CdV2C2 (P4mm)

CdV2C2 was derived from CaV2C2 (P4mm; itself a randomly generated crystal) by replacing Ca by Cd.

Structure relaxed by PBE in the program VASP. Relaxed separately: the machine-learned potential PET-OMat-S.

Computing times, on virtual CPUs of a shared server
Method | k-points | One run
PBE (VASP) | 9×9×6 | 89 s on 1 CPU
PET-OMat-S | n/a | under 1 s on 1 CPU
One run is the wall time to compute the 5-atom cell from scratch, at fixed geometry with those k-points, plus any analysis of its bands, orbitals and charges, which differs between methods.

The density of states is a broadened average over interpolated bands, and can be 20% or more from the value at the Fermi level itself. The formation energy's elemental references include diamond-cubic C.

Method | Formation energy (eV/atom) | Volume per atom (Å³) | Bulk modulus (GPa) | Density of states at E_F (states/eV per atom)
PBE | 0.115 | 15.02 | n/a | 0.60
PET-OMat-S | 0.118 | 15.09 | 90 | n/a

It has no band gap in PBE, and the states at the Fermi level are mainly V d.

At 0 K, PET-OMat-S finds it unstable, with imaginary vibration in a supercell of 40 atoms (down to 98i cm⁻¹). In PBE it is unstable against its elements.

The crystal is tetragonal (P4mm). Its primitive cell in POSCAR format:
CdV2C2
1.0
3.8199 0 0
0 3.8199 0
0 0 5.1469
C Cd V
2 1 2
Direct
0 0 0.1607
0.5 0.5 0.9345
0.5 0.5 0.5031
0 0.5 0.0588
0.5 0 0.0588